Relaxed structures from a DFT study of Be on Ti's site in Ti (P63/mmc)

They can include metastable forms and reference structures, such as a clean host or a free molecule. Learned potentials proposed many of the starting structures, and made any amorphous part.

A periodic cell (BeTi95), relaxed in PBEsol:
96
Lattice="11.6032 0 0 -5.8016 10.0487 0 0 0 13.7671" pbc="T T T"
Be 0.004 1.675 1.143
Ti 2.845 1.712 1.144
Ti 5.807 1.684 1.143
Ti 8.77 1.713 1.143
Ti -1.449 4.119 1.142
Ti 1.454 4.117 1.142
Ti 4.354 4.189 1.142
Ti 7.256 4.188 1.142
Ti -2.903 6.698 1.142
Ti 0.005 6.683 1.143
Ti 2.912 6.696 1.143
Ti 5.806 6.701 1.142
Ti -4.409 9.246 1.142
Ti -1.463 9.22 1.142
Ti 1.467 9.222 1.143
Ti 4.416 9.248 1.144
Ti 4.34 0.836 3.42
Ti 7.275 0.838 3.42
Ti 1.401 0.868 3.377
Ti 10.208 0.869 3.379
Ti 0.003 3.29 3.377
Ti 5.804 3.357 3.44
Ti -1.437 5.849 3.42
Ti 1.444 5.848 3.42
Ti 4.361 5.861 3.441
Ti 7.25 5.859 3.44
Ti -2.906 8.392 3.421
Ti 0.002 8.375 3.423
Ti 2.91 8.391 3.419
Ti 2.927 3.365 3.452
Ti 8.682 3.364 3.452
Ti 5.805 8.347 3.453
Ti 0.004 1.677 5.693
Ti 2.896 1.667 5.717
Ti 5.806 1.674 5.716
Ti 8.716 1.668 5.719
Ti -1.435 4.185 5.717
Ti 1.442 4.184 5.719
Ti 4.354 4.188 5.739
Ti 7.256 4.188 5.738
Ti -2.894 6.702 5.715
Ti 0.004 6.699 5.728
Ti 2.902 6.702 5.716
Ti 5.806 6.701 5.739
Ti -4.346 9.225 5.719
Ti -1.448 9.213 5.729
Ti 1.454 9.214 5.728
Ti 4.352 9.224 5.718
Ti 1.459 0.837 8.025
Ti 4.357 0.843 8.025
Ti 7.253 0.843 8.026
Ti 10.154 0.835 8.026
Ti 2.892 3.342 8.026
Ti 5.805 3.344 8.025
Ti 8.718 3.344 8.026
Ti 0.002 3.356 8.025
Ti -1.451 5.863 8.025
Ti 1.459 5.862 8.026
Ti 4.349 5.867 8.025
Ti 7.262 5.866 8.025
Ti -2.901 8.371 8.026
Ti 0.004 8.375 8.025
Ti 2.907 8.372 8.026
Ti 5.805 8.389 8.026
Ti 2.897 1.666 10.334
Ti 5.805 1.673 10.337
Ti 8.716 1.667 10.333
Ti -1.436 4.185 10.333
Ti 1.442 4.184 10.334
Ti 4.354 4.188 10.312
Ti 7.255 4.188 10.313
Ti -2.895 6.701 10.335
Ti 0.004 6.699 10.323
Ti 2.902 6.702 10.336
Ti 5.805 6.701 10.313
Ti -4.346 9.225 10.333
Ti -1.448 9.212 10.324
Ti 1.454 9.213 10.324
Ti 4.351 9.224 10.334
Ti 0.004 1.676 10.358
Ti 4.338 0.836 12.631
Ti 7.275 0.837 12.631
Ti 2.928 3.364 12.599
Ti 5.804 3.358 12.61
Ti 8.681 3.364 12.598
Ti -1.437 5.85 12.631
Ti 1.444 5.848 12.631
Ti 4.36 5.86 12.61
Ti 7.251 5.859 12.611
Ti 5.804 8.348 12.599
Ti -2.906 8.391 12.63
Ti 0.003 8.375 12.629
Ti 2.91 8.391 12.632
Ti 1.403 0.87 12.674
Ti 10.21 0.869 12.674
Ti 0.001 3.291 12.674
